Relaxed structures from a DFT study of these cases:
- tetrakis(dimethylamido)hafnium adsorbed on a full inhibitor layer of butanal (bound by butanal → C4H7O* + H*; 3.8 per nm²) on bare C54-TiSi2(001)
- the reaction Hf(NMe2)4 → C8H23HfN4* + H* (by C-H scission; Hf(NMe2)4 = tetrakis(dimethylamido)hafnium) at a full inhibitor layer of butanal (bound by butanal → C4H7O* + H*; 3.8 per nm²) on bare C54-TiSi2(001)
- the reaction [C4H7O]* + Hf(NMe2)4 → NMe2* + [C4H7O]Hf(NMe2)3* (Hf(NMe2)4 = tetrakis(dimethylamido)hafnium) at a full inhibitor layer of butanal (bound by butanal → C4H7O* + H*; 3.8 per nm²) on bare C54-TiSi2(001)
- tetrakis(dimethylamido)hafnium adsorbed on a full inhibitor layer of butanal (bound by butanal → C4H7O* + H*; 3.8 per nm²), less one molecule per cell, on bare C54-TiSi2(001)
- the reaction [C4H7O]* + Hf(NMe2)4 → NMe2* + [C4H7O]Hf(NMe2)3* (Hf(NMe2)4 = tetrakis(dimethylamido)hafnium) at a full inhibitor layer of butanal (bound by butanal → C4H7O* + H*; 3.8 per nm²), less one molecule per cell, on bare C54-TiSi2(001)
- the reaction Hf(NMe2)4 → C8H23HfN4* + H* (by C-H scission; Hf(NMe2)4 = tetrakis(dimethylamido)hafnium) at a full inhibitor layer of butanal (bound by butanal → C4H7O* + H*; 3.8 per nm²), less one molecule per cell, on bare C54-TiSi2(001)
- the reaction Hf(NMe2)4 → Hf(NMe2)3* + NMe2* (Hf(NMe2)4 = tetrakis(dimethylamido)hafnium) at a full inhibitor layer of butanal (bound by butanal → C4H7O* + H*; 3.8 per nm²), less one molecule per cell, on bare C54-TiSi2(001)

They can include metastable forms and reference structures, such as a clean host or a free molecule. Learned potentials proposed many of the starting structures, and made any amorphous part.

A slab (C20H40O5Si64Ti32), relaxed in r2SCAN+rVV10 with the first 48 atoms held:
161
Lattice="12.5473 0 0 -1.763 12.492 0 0 0 25" pbc="T T F"
Si 4.962 0.254 6
Ti 2.242 0.781 6
Si 12.07 1.307 6
Si 9.447 1.816 6
Ti 6.727 2.342 6
Si 4.008 2.869 6
Si 1.384 3.377 6
Ti 11.212 3.904 6
Si 8.493 4.43 6
Si 5.869 4.939 6
Ti 3.15 5.465 6
Si 0.43 5.992 6
Si 10.354 6.5 6
Ti 7.634 7.027 6
Si 4.915 7.553 6
Si 2.292 8.062 6
Ti -0.428 8.588 6
Si 9.4 9.115 6
Si 6.776 9.623 6
Ti 4.057 10.15 6
Si 1.338 10.676 6
Si -1.286 11.184 6
Ti 8.542 11.711 6
Si 5.822 12.238 6
Ti 0 0 8.127
Si 9.828 0.527 8.127
Si 7.204 1.035 8.127
Ti 4.485 1.562 8.127
Si 1.765 2.088 8.127
Si 11.689 2.596 8.127
Ti 8.97 3.123 8.127
Si 6.25 3.65 8.127
Si 3.627 4.158 8.127
Ti 0.907 4.684 8.127
Si 10.735 5.211 8.127
Si 8.112 5.719 8.127
Ti 5.392 6.246 8.127
Si 2.673 6.773 8.127
Si 0.049 7.281 8.127
Ti 9.877 7.808 8.127
Si 7.158 8.334 8.127
Si 4.534 8.842 8.127
Ti 1.815 9.369 8.127
Si -0.905 9.896 8.127
Si 9.019 10.404 8.127
Ti 6.299 10.931 8.127
Si 3.58 11.457 8.127
Si 0.956 11.965 8.127
Ti 2.701 3.115 10.227
Si -0.004 3.674 10.226
Ti 7.186 4.701 10.214
Si 4.457 5.225 10.221
Si 8.935 6.783 10.228
Si 10.79 8.813 10.243
Si 3.593 0.534 10.299
Si 0.909 1.028 10.282
Ti 10.792 1.586 10.301
Si 8.065 2.14 10.31
Si 5.398 2.602 10.317
Si 9.855 4.182 10.254
Si 1.877 5.701 10.286
Ti 11.653 6.255 10.309
Si 6.313 7.236 10.274
Ti 3.609 7.776 10.298
Si 0.907 8.334 10.275
Ti 8.048 9.367 10.298
Si 5.367 9.929 10.308
Si 2.725 10.337 10.335
Ti -0.002 10.934 10.308
Si 9.866 11.478 10.291
Si 7.165 12.003 10.324
Ti 6.252 0.002 10.366
Ti 0.522 2.448 12.337
Si 10.578 3.163 12.315
Si 2.223 4.403 12.323
Si 6.689 5.973 12.325
Si 11.157 0.154 12.381
Si 5.906 1.426 12.44
Si 3.043 1.771 12.355
Si 7.404 3.449 12.401
Si -0.224 4.986 12.45
Ti 9.337 5.476 12.373
Ti 1.422 7.087 12.425
Si 11.007 7.629 12.376
Si 8.467 7.979 12.414
Ti 5.879 8.566 12.416
Si 3.357 9.073 12.421
Si 0.218 9.423 12.355
Ti 10.248 10.114 12.432
Si 7.695 10.802 12.351
Si -0.318 12.409 12.406
Ti 4.848 3.994 12.493
Si 4.114 6.49 12.488
Si 4.73 11.072 12.521
Ti 2.205 11.641 12.456
Ti 8.585 0.925 12.554
H 2.899 6.731 13.516
O 9.601 2.486 13.564
H 4.773 7.636 13.609
H 7.523 8.34 13.63
O 1.214 10.135 13.562
C 4.463 1.899 13.731
C 8.805 3.762 13.683
H 0.198 5.945 13.677
C 1.972 8.823 13.739
C 6.28 11.118 13.715
H 3.638 11.496 13.669
C 10.815 12.19 13.742
O 10.633 10.829 14.11
O 6.49 12.461 14.14
O 4.735 3.223 14.187
H 11.969 2.389 14.258
H 1.225 2.221 14.422
H 3.822 0.021 14.622
H 5.959 9.174 14.657
C 4.095 1.045 14.942
C 0.243 1.999 14.891
C 6.297 10.193 14.934
C 0.064 0.502 15.044
H 6.857 5.237 15.146
H 8.369 6.131 15.125
C 8.605 3.981 15.166
C 2.049 8.678 15.249
H 7.332 10.069 15.279
H 3.175 1.456 15.383
H 2.007 6.53 15.449
H 6.145 0.796 15.54
H 11.676 0.303 15.582
H 8.079 3.111 15.588
H 9.601 3.983 15.632
C 7.87 5.254 15.564
H 3.609 7.218 15.604
H 1.022 8.842 15.605
H 0.873 0.087 15.659
H 2.632 9.519 15.657
H 4.395 10.766 15.746
C 2.558 7.381 15.866
C 5.174 0.949 16.023
H 0.314 3.848 16.016
C 5.424 10.645 16.095
C 0.182 2.78 16.196
H 5.46 3.065 16.426
H 5.76 11.631 16.422
H 4.977 0.048 16.614
H 11.766 2.629 16.688
H 0.968 2.45 16.879
H 5.14 8.663 16.93
C 5.23 2.148 16.964
C 7.807 5.409 17.078
C 5.48 9.653 17.247
H 7.269 6.315 17.365
C 2.392 7.392 17.381
H 4.269 2.291 17.467
H 7.298 4.554 17.53
H 8.81 5.464 17.508
H 6.502 9.547 17.621
H 5.988 1.99 17.735
H 1.337 7.47 17.654
H 2.789 6.48 17.829
H 2.912 8.24 17.83
H 4.852 9.97 18.081

A slab (C28H64HfN4O5Si64Ti32), relaxed in r2SCAN+rVV10 with the first 48 atoms held:
198
Lattice="12.5473 0 0 -1.763 12.492 0 0 0 30" pbc="T T F"
Si 4.962 0.254 6
Ti 2.242 0.781 6
Si 12.07 1.307 6
Si 9.447 1.816 6
Ti 6.727 2.342 6
Si 4.008 2.869 6
Si 1.384 3.377 6
Ti 11.212 3.904 6
Si 8.493 4.43 6
Si 5.869 4.939 6
Ti 3.15 5.465 6
Si 0.43 5.992 6
Si 10.354 6.5 6
Ti 7.634 7.027 6
Si 4.915 7.553 6
Si 2.292 8.062 6
Ti -0.428 8.588 6
Si 9.4 9.115 6
Si 6.776 9.623 6
Ti 4.057 10.15 6
Si 1.338 10.676 6
Si -1.286 11.184 6
Ti 8.542 11.711 6
Si 5.822 12.238 6
Ti 0 0 8.127
Si 9.828 0.527 8.127
Si 7.204 1.035 8.127
Ti 4.485 1.562 8.127
Si 1.765 2.088 8.127
Si 11.689 2.596 8.127
Ti 8.97 3.123 8.127
Si 6.25 3.65 8.127
Si 3.627 4.158 8.127
Ti 0.907 4.684 8.127
Si 10.735 5.211 8.127
Si 8.112 5.719 8.127
Ti 5.392 6.246 8.127
Si 2.673 6.773 8.127
Si 0.049 7.281 8.127
Ti 9.877 7.808 8.127
Si 7.158 8.334 8.127
Si 4.534 8.842 8.127
Ti 1.815 9.369 8.127
Si -0.905 9.896 8.127
Si 9.019 10.404 8.127
Ti 6.299 10.931 8.127
Si 3.58 11.457 8.127
Si 0.956 11.965 8.127
Ti 2.71 3.091 10.222
Si -0.004 3.679 10.208
Ti 7.182 4.703 10.217
Si 4.459 5.212 10.22
Si 8.921 6.799 10.248
Si 3.606 0.515 10.307
Si 0.922 1.019 10.263
Ti 10.802 1.583 10.312
Si 8.064 2.149 10.292
Si 5.4 2.598 10.308
Si 9.841 4.203 10.264
Si 1.884 5.684 10.276
Si 6.326 7.226 10.285
Ti 3.612 7.758 10.274
Si 0.895 8.301 10.28
Si 10.784 8.814 10.285
Ti 8.056 9.386 10.292
Si 5.378 9.919 10.285
Si 2.724 10.325 10.319
Ti 0.005 10.912 10.305
Si 9.863 11.492 10.294
Si 7.174 12.003 10.336
Ti 6.257 0.006 10.351
Ti 11.634 6.287 10.356
Ti 0.543 2.445 12.304
Si 10.617 3.202 12.293
Si 2.267 4.375 12.306
Si 11.177 0.173 12.434
Si 5.907 1.44 12.429
Si 3.046 1.735 12.372
Si 7.407 3.449 12.398
Si -0.166 4.969 12.409
Ti 9.343 5.493 12.421
Si 6.729 5.962 12.365
Ti 1.523 7.064 12.423
Si 8.553 8.085 12.4
Ti 5.924 8.593 12.392
Si 3.397 9.06 12.362
Si 0.2 9.343 12.363
Ti 10.287 10.188 12.41
Si 7.719 10.803 12.379
Ti 2.208 11.595 12.448
Si -0.319 12.357 12.365
Ti 8.605 0.973 12.527
Ti 4.877 3.994 12.469
Si 4.208 6.503 12.451
Si 4.73 11.061 12.459
Si 10.932 7.754 12.881
O 9.639 2.505 13.526
H 3.001 6.698 13.487
H 0.41 5.903 13.575
H 4.829 7.669 13.575
H 7.492 8.382 13.586
O 1.254 10.03 13.569
H 3.641 11.466 13.623
C 4.474 1.903 13.732
C 8.766 3.723 13.719
C 2.08 8.757 13.735
C 6.237 11.108 13.691
C -1.691 12.204 13.765
O 6.39 12.477 14.046
O 4.688 3.24 14.169
H 1.113 2.51 14.266
O 10.666 10.824 14.286
H 11.849 2.317 14.437
H 9.725 5.922 14.641
H 5.757 9.246 14.728
H 2.366 12.489 14.7
N 10.824 7.749 14.819
C 0.279 2.072 14.872
C 0.44 0.572 14.985
C 4.148 1.068 14.967
H 8.723 7.382 14.953
C 6.13 10.261 14.963
H 0.357 7.53 15.064
H 8.536 12.083 15.076
H 1.479 0.358 15.24
C 8.489 3.723 15.212
C 9.674 6.899 15.171
C 2.39 8.662 15.221
H 3.131 1.321 15.287
H 6.411 4.235 15.353
H 7.462 5.629 15.387
H -0.556 6.061 15.403
H 2.253 6.503 15.404
H 7.125 10.113 15.401
H 8.271 2.681 15.497
C -0.559 7.153 15.502
H 3.116 9.431 15.509
H 3.875 7.117 15.582
H 4.188 10.928 15.593
H 0.835 11.082 15.635
H 9.426 3.969 15.737
C 7.364 4.6 15.745
H 1.467 8.954 15.73
H 12.399 0.223 15.835
H 6.086 1.543 15.799
C 2.831 7.33 15.832
C 5.199 10.875 16.004
H 0.351 3.869 16.082
C 5.086 1.285 16.163
C 0.405 2.787 16.212
H 9.695 6.647 16.231
Hf 10.581 9.863 16.223
H 5.492 11.912 16.167
C 8.45 12.226 16.151
H 10.53 0.767 16.381
H 7.388 12.176 16.407
H 4.458 3.311 16.626
H -0.576 7.389 16.567
H 5.185 0.342 16.706
H 1.362 2.555 16.686
C 0.819 11.125 16.724
H 12.151 2.478 16.888
N 9.211 11.244 16.889
H 0.774 12.18 17.036
C 4.566 2.348 17.125
H 1.78 10.726 17.082
H 5.067 9.04 17.158
H 7.859 8.994 17.179
C 7.347 4.576 17.268
C 2.641 7.335 17.346
C 5.207 10.112 17.318
N -0.292 10.371 17.271
H 3.586 2.057 17.516
H 7.252 3.552 17.637
H 1.584 7.458 17.601
H 8.274 4.985 17.68
H 6.514 5.155 17.673
H 8.125 7.31 17.653
N 9.855 8.545 17.656
H 2.989 6.402 17.793
H 3.184 8.156 17.819
C 8.43 8.349 17.846
H 6.159 10.243 17.838
H 5.233 2.469 17.98
H 4.415 10.459 17.987
H 10.39 6.592 18.313
C 9.025 11.493 18.308
C 10.572 7.656 18.545
H -0.898 7.825 18.505
H 7.956 11.508 18.569
H 9.434 12.474 18.596
C -0.219 10.441 18.722
H 8.127 8.58 18.879
H 9.509 10.729 18.913
H 0.708 9.973 19.084
H -0.21 11.486 19.065
H -1.061 9.94 19.192
H 10.252 7.803 19.588

A slab (C28H64HfN4O5Si64Ti32), relaxed in r2SCAN+rVV10 with the first 48 atoms held:
198
Lattice="12.5473 0 0 -1.763 12.492 0 0 0 30" pbc="T T F"
Si 4.962 0.254 6
Ti 2.242 0.781 6
Si 12.07 1.307 6
Si 9.447 1.816 6
Ti 6.727 2.342 6
Si 4.008 2.869 6
Si 1.384 3.377 6
Ti 11.212 3.904 6
Si 8.493 4.43 6
Si 5.869 4.939 6
Ti 3.15 5.465 6
Si 0.43 5.992 6
Si 10.354 6.5 6
Ti 7.634 7.027 6
Si 4.915 7.553 6
Si 2.292 8.062 6
Ti -0.428 8.588 6
Si 9.4 9.115 6
Si 6.776 9.623 6
Ti 4.057 10.15 6
Si 1.338 10.676 6
Si -1.286 11.184 6
Ti 8.542 11.711 6
Si 5.822 12.238 6
Ti 0 0 8.127
Si 9.828 0.527 8.127
Si 7.204 1.035 8.127
Ti 4.485 1.562 8.127
Si 1.765 2.088 8.127
Si 11.689 2.596 8.127
Ti 8.97 3.123 8.127
Si 6.25 3.65 8.127
Si 3.627 4.158 8.127
Ti 0.907 4.684 8.127
Si 10.735 5.211 8.127
Si 8.112 5.719 8.127
Ti 5.392 6.246 8.127
Si 2.673 6.773 8.127
Si 0.049 7.281 8.127
Ti 9.877 7.808 8.127
Si 7.158 8.334 8.127
Si 4.534 8.842 8.127
Ti 1.815 9.369 8.127
Si -0.905 9.896 8.127
Si 9.019 10.404 8.127
Ti 6.299 10.931 8.127
Si 3.58 11.457 8.127
Si 0.956 11.965 8.127
Si -0.005 3.67 10.238
Ti 7.191 4.702 10.217
Si 4.464 5.222 10.229
Si 1.85 5.752 10.231
Si 8.939 6.783 10.238
Ti 6.255 0.013 10.346
Si 3.593 0.535 10.303
Si 0.899 1.032 10.291
Ti 10.779 1.579 10.287
Si 8.068 2.148 10.304
Si 5.392 2.61 10.319
Ti 2.702 3.102 10.274
Si 9.87 4.167 10.273
Ti 11.651 6.259 10.314
Si 6.326 7.226 10.28
Ti 3.624 7.769 10.285
Si 0.908 8.337 10.281
Si 10.781 8.818 10.256
Ti 8.042 9.361 10.302
Si 5.372 9.922 10.291
Si 2.718 10.349 10.316
Ti -0.002 10.932 10.3
Si 9.871 11.456 10.281
Si 7.167 11.99 10.328
Si 2.273 4.545 12.211
Si 11.108 0.126 12.327
Si 10.628 3.121 12.332
Si 6.69 5.964 12.346
Si 3.36 9.099 12.349
Si 5.927 1.447 12.413
Ti 0.609 2.495 12.381
Si 7.419 3.467 12.407
Ti 9.36 5.472 12.386
Ti 1.441 7.097 12.445
Si 11.021 7.636 12.4
Si 8.458 7.981 12.434
Ti 5.875 8.575 12.411
Si 0.209 9.439 12.352
Si 7.689 10.775 12.381
Ti 2.193 11.644 12.443
Si -0.327 12.391 12.364
Ti 8.585 0.932 12.539
Si 3.006 1.731 12.461
Ti 4.87 4.01 12.493
Si -0.218 4.993 12.451
Si 4.115 6.504 12.525
Ti 10.25 10.13 12.455
Si 4.736 11.103 12.457
O 9.612 2.5 13.575
H 2.884 6.744 13.595
H 4.806 7.616 13.62
H 7.467 8.361 13.638
O 1.204 10.134 13.575
H 3.649 11.472 13.629
C 4.492 1.839 13.725
H 1.97 2.462 13.66
C 8.801 3.772 13.709
H 0.247 5.975 13.67
C 2.025 8.872 13.706
C 6.243 11.136 13.696
C 10.778 12.261 13.655
O 10.661 10.91 14.119
O 6.477 12.472 14.137
O 4.674 3.197 14.179
H 12.274 1.769 14.489
H 5.747 9.21 14.601
H 1.649 4.806 14.685
H 2.224 12.437 14.711
C -0.085 0.732 14.843
C 6.011 10.243 14.908
C 4.277 0.979 14.971
H 10.403 0.267 15.225
C 8.542 3.914 15.193
H 8.137 6.041 15.189
C 2.376 8.765 15.169
H 6.355 0.582 15.337
H 6.706 5.034 15.302
H 3.166 8.019 15.305
H 0.88 0.773 15.371
H 2.899 3.605 15.365
C 1.889 4.005 15.38
H 8.093 9.944 15.359
H 5.107 10.6 15.423
H 3.404 1.382 15.512
H 11.759 4.056 15.454
H 2.794 9.732 15.498
H 8.052 2.998 15.563
H 9.523 3.941 15.689
C 7.741 5.126 15.65
H 0.779 7.458 15.738
C 11.335 0.334 15.796
C 5.484 0.938 15.897
H 0.386 9.159 15.884
C 7.163 10.165 15.897
C 1.181 8.426 16.058
H 5.71 1.966 16.199
H -0.091 5.493 16.21
H 9.784 11.817 16.153
C -0.223 4.413 16.324
N 1.077 3.744 16.38
H 7.296 11.148 16.355
H 6.814 8.119 16.493
H 10.789 2.255 16.634
H 3.315 11.511 16.818
H -0.449 12.119 16.925
C 11.134 1.277 16.968
C 6.902 9.105 16.958
C 5.248 0.058 17.115
H 4.703 4.984 17.057
H 11.759 4.211 17.231
C 7.786 5.258 17.168
H 3.036 5.414 17.437
H 12.059 1.409 17.545
H 8.805 5.47 17.507
H 7.141 6.059 17.531
C 1.554 8.388 17.534
H 5.968 9.302 17.492
H 7.469 4.328 17.647
H 4.367 0.389 17.673
H 10.385 0.884 17.661
H 2.338 7.648 17.722
H 7.709 9.058 17.693
H 6.106 0.072 17.792
C 3.945 4.972 17.853
H 1.942 9.355 17.866
H 0.758 11.369 17.97
C -0.125 12.02 17.96
Hf 1.87 2.794 18.15
H 5.72 3 18.167
H 0.696 8.139 18.164
N 3.708 3.615 18.324
N 1.937 0.817 18.543
H -0.921 11.505 18.517
H 4.295 5.626 18.665
C 4.911 3.056 18.906
H 1.419 5.559 19.163
H 4.736 2.046 19.277
N 0.645 3.632 19.52
H -0.288 5.525 19.62
H 5.271 3.673 19.742
C 0.688 5.053 19.801
H 3.376 0.123 19.946
C 2.431 0.685 19.905
H 12.224 1.875 20.139
H 11.212 3.325 20.182
H 2.621 1.671 20.359
C -0.318 2.945 20.355
H 1.703 0.176 20.552
H 0.965 5.255 20.845
H -0.097 3.08 21.424

A slab (C28H64HfN4O5Si64Ti32), relaxed in r2SCAN+rVV10 with the first 48 atoms held:
198
Lattice="12.5473 0 0 -1.763 12.492 0 0 0 30" pbc="T T F"
Si 4.962 0.254 6
Ti 2.242 0.781 6
Si 12.07 1.307 6
Si 9.447 1.816 6
Ti 6.727 2.342 6
Si 4.008 2.869 6
Si 1.384 3.377 6
Ti 11.212 3.904 6
Si 8.493 4.43 6
Si 5.869 4.939 6
Ti 3.15 5.465 6
Si 0.43 5.992 6
Si 10.354 6.5 6
Ti 7.634 7.027 6
Si 4.915 7.553 6
Si 2.292 8.062 6
Ti -0.428 8.588 6
Si 9.4 9.115 6
Si 6.776 9.623 6
Ti 4.057 10.15 6
Si 1.338 10.676 6
Si -1.286 11.184 6
Ti 8.542 11.711 6
Si 5.822 12.238 6
Ti 0 0 8.127
Si 9.828 0.527 8.127
Si 7.204 1.035 8.127
Ti 4.485 1.562 8.127
Si 1.765 2.088 8.127
Si 11.689 2.596 8.127
Ti 8.97 3.123 8.127
Si 6.25 3.65 8.127
Si 3.627 4.158 8.127
Ti 0.907 4.684 8.127
Si 10.735 5.211 8.127
Si 8.112 5.719 8.127
Ti 5.392 6.246 8.127
Si 2.673 6.773 8.127
Si 0.049 7.281 8.127
Ti 9.877 7.808 8.127
Si 7.158 8.334 8.127
Si 4.534 8.842 8.127
Ti 1.815 9.369 8.127
Si -0.905 9.896 8.127
Si 9.019 10.404 8.127
Ti 6.299 10.931 8.127
Si 3.58 11.457 8.127
Si 0.956 11.965 8.127
Si -0.007 3.67 10.233
Ti 7.188 4.705 10.216
Si 4.457 5.221 10.231
Si 1.854 5.752 10.236
Si 8.936 6.787 10.231
Si 3.591 0.536 10.303
Si 0.903 1.021 10.28
Ti 10.777 1.584 10.293
Si 8.068 2.151 10.306
Si 5.39 2.609 10.315
Ti 2.7 3.1 10.27
Si 9.868 4.168 10.267
Ti 11.652 6.258 10.323
Si 6.327 7.222 10.288
Ti 3.624 7.772 10.284
Si 0.913 8.333 10.287
Si 10.784 8.821 10.252
Ti 8.044 9.365 10.306
Si 5.372 9.926 10.294
Si 2.718 10.35 10.316
Ti -0.001 10.93 10.298
Si 9.867 11.466 10.284
Si 7.166 11.996 10.324
Ti 6.251 0.013 10.352
Si 2.249 4.516 12.212
Si 11.117 0.145 12.34
Si 0.214 9.445 12.347
Si 5.91 1.449 12.42
Ti 0.587 2.468 12.352
Si 10.609 3.124 12.355
Si 7.41 3.444 12.389
Ti 9.378 5.478 12.358
Si 6.705 5.953 12.371
Si 11.021 7.654 12.397
Si 8.466 7.978 12.432
Ti 5.882 8.579 12.41
Si 3.362 9.098 12.354
Ti 10.25 10.135 12.447
Si 7.689 10.797 12.375
Ti 2.2 11.648 12.444
Si -0.327 12.382 12.364
Ti 8.577 0.925 12.54
Si 2.991 1.745 12.459
Ti 4.868 4.004 12.489
Si -0.219 4.977 12.469
Si 4.132 6.507 12.501
Ti 1.441 7.089 12.461
Si 4.736 11.1 12.471
H 1.952 2.503 13.613
O 9.609 2.496 13.614
H 2.911 6.733 13.598
H 4.813 7.626 13.617
H 7.49 8.364 13.64
O 1.21 10.131 13.575
H 3.648 11.482 13.642
C 4.469 1.864 13.73
C 8.786 3.759 13.654
H 0.229 5.95 13.698
C 2.029 8.87 13.717
C 6.247 11.153 13.701
C 10.782 12.252 13.666
O 10.617 10.907 14.127
O 4.653 3.218 14.191
O 6.467 12.489 14.151
H -0.084 1.766 14.509
H 2.272 4.757 14.549
H 5.832 9.217 14.629
H 2.187 12.463 14.706
C -0.004 0.715 14.861
C 6.078 10.257 14.922
C 4.233 1.005 14.972
C 8.54 4.138 15.094
H 7.615 4.726 15.149
H 10.447 0.432 15.248
H 9.791 5.896 15.17
H 3.288 8.098 15.242
C 2.417 8.759 15.172
H 8.199 10.094 15.253
H 0.952 0.651 15.401
H 6.316 0.653 15.377
H -0.398 9.392 15.404
H 3.351 1.417 15.488
H 10.627 4.397 15.52
C 2.744 4.974 15.504
H 3.797 5.234 15.51
H 2.748 9.751 15.519
H 5.19 10.597 15.476
H 0.484 3.921 15.616
H 8.375 3.22 15.682
C 9.693 4.939 15.705
H 0.945 7.301 15.707
C 11.382 0.45 15.815
C 7.288 10.231 15.847
C 5.42 0.961 15.926
C 1.321 8.247 16.114
H 9.753 11.94 16.229
H 5.609 1.98 16.279
C 0.159 9.209 16.323
H 7.379 11.21 16.325
H 0.076 5.443 16.431
H 7.163 8.151 16.399
H 11.055 2.468 16.529
C 0.666 4.527 16.509
H 5.882 5.957 16.549
N 2.087 4.867 16.612
H 0.516 10.183 16.675
H 3.334 11.476 16.752
C 11.28 1.477 16.932
C 7.178 9.129 16.889
C 5.187 0.018 17.099
H 1.786 8.011 17.08
H -0.546 8.821 17.065
C 9.52 5.207 17.193
H 0.35 3.972 17.394
H 8.601 5.769 17.382
H 4.623 6.884 17.372
H 12.214 1.547 17.5
H 6.558 3.755 17.478
C 5.459 6.185 17.538
H 6.256 9.226 17.472
H 4.262 0.254 17.632
H 10.483 1.219 17.633
H 10.351 5.791 17.6
H 8.02 9.142 17.585
H 6.011 0.056 17.816
H 9.457 4.27 17.753
H 3.489 2.494 18.005
H 6.216 6.73 18.115
N 5.015 4.982 18.224
C 6.088 4.033 18.43
H 2.016 1.633 18.454
Hf 3.046 5.053 18.551
C 2.839 2.24 18.857
H 5.711 3.126 18.905
H 0.536 7.605 19.034
H 6.871 4.457 19.072
H 2.7 8.846 19.151
H 0.541 5.86 19.307
N 2.447 6.767 19.412
H 3.432 1.61 19.532
N 2.354 3.443 19.517
C 1.008 6.805 19.62
H 4.166 7.95 19.593
C 3.089 8.015 19.757
H 0.571 2.608 20.275
C 1.458 3.162 20.614
H 0.751 6.955 20.677
H 2.923 8.271 20.812
H 1.126 4.09 21.081
H 1.949 2.553 21.385

A slab (C20H40O5Si64Ti32), relaxed in r2SCAN+rVV10 with the first 48 atoms held:
161
Lattice="12.5473 0 0 -1.763 12.492 0 0 0 25" pbc="T T F"
Si 4.962 0.254 6
Ti 2.242 0.781 6
Si 12.07 1.307 6
Si 9.447 1.816 6
Ti 6.727 2.342 6
Si 4.008 2.869 6
Si 1.384 3.377 6
Ti 11.212 3.904 6
Si 8.493 4.43 6
Si 5.869 4.939 6
Ti 3.15 5.465 6
Si 0.43 5.992 6
Si 10.354 6.5 6
Ti 7.634 7.027 6
Si 4.915 7.553 6
Si 2.292 8.062 6
Ti -0.428 8.588 6
Si 9.4 9.115 6
Si 6.776 9.623 6
Ti 4.057 10.15 6
Si 1.338 10.676 6
Si -1.286 11.184 6
Ti 8.542 11.711 6
Si 5.822 12.238 6
Ti 0 0 8.127
Si 9.828 0.527 8.127
Si 7.204 1.035 8.127
Ti 4.485 1.562 8.127
Si 1.765 2.088 8.127
Si 11.689 2.596 8.127
Ti 8.97 3.123 8.127
Si 6.25 3.65 8.127
Si 3.627 4.158 8.127
Ti 0.907 4.684 8.127
Si 10.735 5.211 8.127
Si 8.112 5.719 8.127
Ti 5.392 6.246 8.127
Si 2.673 6.773 8.127
Si 0.049 7.281 8.127
Ti 9.877 7.808 8.127
Si 7.158 8.334 8.127
Si 4.534 8.842 8.127
Ti 1.815 9.369 8.127
Si -0.905 9.896 8.127
Si 9.019 10.404 8.127
Ti 6.299 10.931 8.127
Si 3.58 11.457 8.127
Si 0.956 11.965 8.127
Ti 2.701 3.116 10.229
Si -0.009 3.669 10.224
Ti 7.188 4.705 10.212
Si 4.456 5.215 10.224
Si 8.931 6.79 10.234
Si 10.781 8.83 10.248
Ti 6.25 0.007 10.344
Si 3.592 0.553 10.32
Si 0.91 1.028 10.264
Ti 10.785 1.596 10.297
Si 8.067 2.145 10.304
Si 5.395 2.614 10.308
Si 9.862 4.174 10.267
Si 1.884 5.691 10.304
Ti 11.65 6.256 10.32
Si 6.314 7.226 10.292
Ti 3.608 7.758 10.289
Si 0.907 8.329 10.283
Ti 8.043 9.366 10.305
Si 5.372 9.922 10.297
Si 2.716 10.346 10.322
Ti 0.003 10.932 10.296
Si 9.868 11.472 10.289
Si 7.166 11.992 10.33
Si 11.121 0.167 12.342
Ti 0.516 2.417 12.317
Si 5.903 1.426 12.409
Si 3.013 1.805 12.408
Si 10.584 3.147 12.37
Si 7.41 3.425 12.37
Si 2.227 4.36 12.354
Si -0.204 4.958 12.448
Ti 9.366 5.483 12.366
Si 6.701 5.96 12.351
Si 11.021 7.666 12.375
Si 8.467 7.991 12.437
Ti 5.873 8.58 12.422
Si 3.35 9.087 12.357
Si 0.219 9.448 12.353
Si 7.702 10.791 12.379
Si -0.296 12.419 12.357
Ti 8.571 0.916 12.549
Ti 4.864 3.993 12.51
Si 4.093 6.489 12.513
Ti 1.42 7.096 12.451
Ti 10.257 10.145 12.462
Si 4.731 11.085 12.468
Ti 2.208 11.642 12.465
O 9.598 2.473 13.617
C 8.79 3.731 13.633
H 2.88 6.719 13.575
H 4.796 7.587 13.6
H 7.484 8.351 13.639
O 1.207 10.133 13.585
H 3.655 11.471 13.65
C 10.803 12.31 13.648
C 4.485 1.88 13.72
H 0.204 5.934 13.668
C 2.013 8.859 13.718
C 6.249 11.121 13.695
O 10.635 10.967 14.111
O 6.463 12.462 14.138
O 4.769 3.2 14.192
H 0.123 1.847 14.468
H 5.813 9.186 14.621
H 3.839 0.003 14.656
C 0.1 0.787 14.825
C 4.184 1.016 14.943
H 9.702 6.054 14.895
C 6.074 10.225 14.915
C 8.585 4.204 15.052
H 7.619 4.715 15.125
H 10.538 0.716 15.24
H 3.307 8.118 15.239
C 2.391 8.713 15.174
H -0.502 8.845 15.186
H 8.182 9.967 15.251
H 6.215 0.463 15.377
H 1.05 0.646 15.357
H 10.668 4.667 15.379
H 3.325 1.468 15.457
C 9.695 5.148 15.53
H 5.188 10.569 15.468
H 2.639 9.716 15.554
H 8.532 3.328 15.713
H 1.146 7.057 15.744
C 11.479 0.666 15.797
C 7.282 10.176 15.84
C 5.358 0.893 15.906
C 1.331 8.083 16.084
C 0.017 8.85 16.146
H 5.654 1.902 16.205
H 9.764 12.161 16.243
H 7.424 11.171 16.27
H 11.431 2.737 16.431
H 0.179 9.897 16.413
H 7.003 8.135 16.501
H 2.955 11.533 16.843
C 11.507 1.739 16.874
H -0.656 8.412 16.887
C 7.116 9.133 16.935
C 9.534 5.569 16.982
C 5.013 0.055 17.129
H 8.577 6.071 17.139
H 1.758 8.005 17.09
H 10.327 6.251 17.292
H -0.113 1.703 17.451
H 6.228 9.331 17.542
H 10.675 1.622 17.57
H 9.564 4.695 17.637
H 7.98 9.112 17.601
H 4.182 0.492 17.688
H 4.102 12.466 17.806
